Relaxed structures: Pnma NiSi(011) on C2/m HgCdO2(100)

2 cells of NiSi(011) on 3 of HgCdO2(100), with [01-1] along [001]; the film is strained by +1.7% and −0.3% in the plane and −0.6% along its normal. The learned potential PET-MAD placed the film on the substrate, for up to three pairs of terminations. DFT then relaxed up to 6 Å on each side of the interface, with the rest of the substrate held and the rest of the film rigid, and the same atoms of each slab alone.

The interface (24 Cd, 24 Hg, 40 Ni, 48 O and 40 Si atoms), relaxed in r2SCAN+rVV10:
176
Lattice="0 6.4658 0 -10.3898 0 0 0 0 50.4" pbc="T T F"
O -8.657 3.6 7.137
O -5.194 3.6 7.137
O -1.731 3.6 7.137
Hg -8.657 5.488 7.661
Hg -5.194 5.488 7.661
Hg -1.73 5.488 7.661
Cd -6.927 2.368 7.768
Cd -3.464 2.368 7.768
Cd 0 2.368 7.768
O -8.659 0.922 8.212
O -5.196 0.922 8.212
O -1.732 0.922 8.212
O -6.926 2.713 10.013
O -3.463 2.713 10.013
O 0.001 2.713 10.013
Cd -8.659 1.331 10.547
Cd -5.196 1.331 10.547
Cd -1.732 1.331 10.547
Hg -6.926 4.574 10.626
Hg -3.463 4.574 10.626
Hg 0 4.574 10.626
O -6.928 6.443 11.219
O -3.465 6.443 11.219
O -0.002 6.443 11.219
O -8.658 1.889 12.788
O -5.195 1.889 12.788
O -1.732 1.889 12.788
Cd -6.926 0.526 13.474
Cd -3.463 0.526 13.474
Cd 0 0.526 13.474
Hg -8.658 3.759 13.474
Hg -5.195 3.759 13.474
Hg -1.732 3.759 13.474
O -8.658 5.628 14.159
O -5.195 5.628 14.159
O -1.732 5.628 14.159
O -6.926 1.137 15.702
O -3.463 1.137 15.702
O 0 1.137 15.702
Hg -6.926 3.007 16.388
Hg -3.463 3.007 16.388
Hg 0 3.007 16.388
Cd -8.658 6.24 16.388
Cd -5.195 6.24 16.388
Cd -1.732 6.24 16.388
O -6.926 4.877 17.073
O -3.463 4.877 17.073
O 0 4.877 17.073
O -8.658 0.385 18.616
O -5.195 0.385 18.616
O -1.732 0.385 18.616
Hg -8.658 2.255 19.302
Hg -5.195 2.255 19.302
Hg -1.732 2.255 19.302
Cd -6.926 5.488 19.302
Cd -3.463 5.488 19.302
Cd 0 5.488 19.302
O -8.658 4.125 19.987
O -5.195 4.125 19.987
O -1.732 4.125 19.987
O -6.926 6.099 21.53
O -3.463 6.099 21.53
O 0 6.099 21.53
Hg -6.926 1.503 22.216
Hg -3.463 1.503 22.216
Hg 0 1.503 22.216
Cd -8.658 4.736 22.216
Cd -5.195 4.736 22.216
Cd -1.732 4.736 22.216
O -6.926 3.373 22.901
O -3.463 3.373 22.901
O 0 3.373 22.901
O -8.693 5.229 24.444
O -1.717 5.288 24.419
O -5.205 5.364 24.487
Hg -8.658 0.603 25.128
Cd -0.052 3.844 25.071
Cd -6.937 3.958 25.094
Cd -3.443 3.973 25.095
Hg -1.778 0.625 25.217
Hg -5.186 0.745 25.21
O -8.655 2.477 25.747
O -5.197 2.642 25.8
O -1.779 2.483 25.899
O -0.068 4.457 27.225
O -3.293 4.811 27.218
O -7.088 4.567 27.351
Cd -8.672 3.214 27.82
Cd -5.154 3.735 27.775
Hg -10.372 6.367 27.917
Cd -1.841 3.241 28.01
O -10.218 1.905 28.734
O -3.769 2.224 28.738
Hg -2.954 5.969 29.02
Hg -7.745 5.922 29.075
O -6.164 1.797 29.844
Si -4.538 1.868 30.116
Si -10.228 1.827 30.417
Si -0.622 4.946 30.471
Si -5.599 4.977 30.457
Ni -9.282 6.296 31.155
Ni -6.652 3.093 31.263
Ni -1.495 3.051 31.334
Ni -4.011 6.331 31.27
Ni -6.597 0.427 31.423
Ni -1.406 0.462 31.423
Ni -9.342 3.672 31.533
Ni -4.101 3.668 31.64
Si -8.333 1.734 32.152
Si -3.136 1.727 32.206
Si -7.581 4.993 32.169
Si -2.385 5.01 32.258
Si -10.235 0.239 33.171
Si -5.077 0.259 33.185
Si -5.74 3.505 33.24
Si -0.505 3.518 33.271
Ni -6.726 1.564 33.967
Ni -1.502 1.569 33.972
Ni -9.196 4.814 33.974
Ni -4.036 4.824 33.991
Ni -9.295 2.144 34.26
Ni -4.106 2.169 34.265
Ni -6.64 5.368 34.334
Ni -1.432 5.39 34.35
Si -8.332 0.224 35.064
Si -3.138 0.241 35.065
Si -7.613 3.438 35.072
Si -2.418 3.452 35.072
Si -5.734 1.879 36.031
Si -0.539 1.879 36.031
Si -10.186 5.111 36.031
Si -4.991 5.111 36.031
Ni -9.227 3.164 36.797
Ni -4.032 3.164 36.797
Ni -6.693 6.397 36.793
Ni -1.498 6.397 36.793
Ni -9.293 0.526 37.148
Ni -4.098 0.526 37.148
Ni -6.628 3.756 37.151
Ni -1.433 3.756 37.151
Si -7.594 1.811 37.915
Si -2.399 1.811 37.915
Si -8.327 5.045 37.914
Si -3.132 5.045 37.914
Si -5.723 0.236 38.85
Si -0.528 0.236 38.85
Si -10.197 3.468 38.852
Si -5.003 3.468 38.852
Ni -9.241 1.54 39.633
Ni -4.046 1.54 39.633
Ni -6.679 4.773 39.629
Ni -1.484 4.773 39.629
Ni -6.61 2.124 39.954
Ni -1.415 2.124 39.954
Ni -9.311 5.358 39.953
Ni -4.116 5.358 39.953
Si -7.612 0.191 40.655
Si -2.417 0.191 40.655
Si -8.309 3.426 40.655
Si -3.114 3.426 40.655
Si -10.211 2.007 41.74
Si -5.016 2.007 41.74
Si -5.71 5.242 41.742
Si -0.515 5.242 41.742
Ni -9.183 0.077 42.373
Ni -3.988 0.077 42.373
Ni -6.736 3.311 42.37
Ni -1.541 3.311 42.37
Ni -6.668 0.719 42.618
Ni -1.473 0.719 42.618
Ni -9.254 3.954 42.62
Ni -4.059 3.954 42.62
Si -8.359 2.007 43.332
Si -3.164 2.007 43.332
Si -7.56 5.238 43.337
Si -2.365 5.238 43.337

The strained slab of Pnma NiSi(011) alone (40 Ni and 40 Si atoms), relaxed in r2SCAN+rVV10:
80
Lattice="0 6.4658 0 -10.3898 0 0 0 0 25.92" pbc="T T F"
Si -10.189 1.636 6.508
Si -4.994 1.636 6.507
Si -5.777 4.87 6.508
Si -0.582 4.869 6.508
Ni -6.67 2.93 7.297
Ni -1.476 2.93 7.297
Ni -9.296 6.163 7.297
Ni -4.101 6.163 7.297
Ni -6.615 0.344 7.54
Ni -1.42 0.344 7.54
Ni -9.351 3.577 7.539
Ni -4.157 3.578 7.539
Si -8.339 1.647 8.165
Si -3.144 1.647 8.165
Si -7.628 4.879 8.164
Si -2.433 4.879 8.164
Si -10.239 0.232 9.243
Si -5.044 0.232 9.243
Si -5.727 3.465 9.242
Si -0.532 3.465 9.243
Ni -6.732 1.534 9.973
Ni -1.537 1.534 9.973
Ni -9.234 4.767 9.973
Ni -4.039 4.767 9.973
Ni -9.307 2.117 10.288
Ni -4.112 2.117 10.288
Ni -6.659 5.35 10.287
Ni -1.464 5.35 10.287
Si -8.342 0.189 11.062
Si -3.148 0.189 11.062
Si -7.624 3.423 11.063
Si -2.429 3.423 11.063
Si -5.757 1.858 12.018
Si -0.562 1.858 12.018
Si -10.209 5.089 12.018
Si -5.014 5.089 12.018
Ni -9.25 3.143 12.784
Ni -4.056 3.143 12.784
Ni -6.716 6.375 12.78
Ni -1.521 6.375 12.78
Ni -9.316 0.505 13.136
Ni -4.121 0.505 13.136
Ni -6.651 3.734 13.139
Ni -1.456 3.734 13.139
Si -7.617 1.789 13.903
Si -2.422 1.789 13.903
Si -8.35 5.023 13.901
Si -3.155 5.023 13.901
Si -5.745 0.215 14.838
Si -0.551 0.215 14.838
Si -10.22 3.447 14.839
Si -5.026 3.447 14.839
Ni -9.264 1.519 15.621
Ni -4.069 1.519 15.621
Ni -6.702 4.752 15.617
Ni -1.507 4.752 15.617
Ni -6.633 2.103 15.942
Ni -1.438 2.103 15.942
Ni -9.334 5.336 15.941
Ni -4.139 5.336 15.941
Si -7.635 0.17 16.642
Si -2.44 0.17 16.642
Si -8.332 3.405 16.642
Si -3.137 3.405 16.642
Si -10.234 1.986 17.727
Si -5.039 1.986 17.727
Si -5.733 5.221 17.729
Si -0.538 5.221 17.729
Ni -9.206 0.056 18.361
Ni -4.011 0.056 18.361
Ni -6.759 3.29 18.357
Ni -1.564 3.29 18.357
Ni -6.691 0.698 18.606
Ni -1.496 0.698 18.606
Ni -9.277 3.932 18.607
Ni -4.082 3.932 18.607
Si -8.382 1.985 19.32
Si -3.187 1.985 19.32
Si -7.583 5.216 19.325
Si -2.388 5.216 19.325
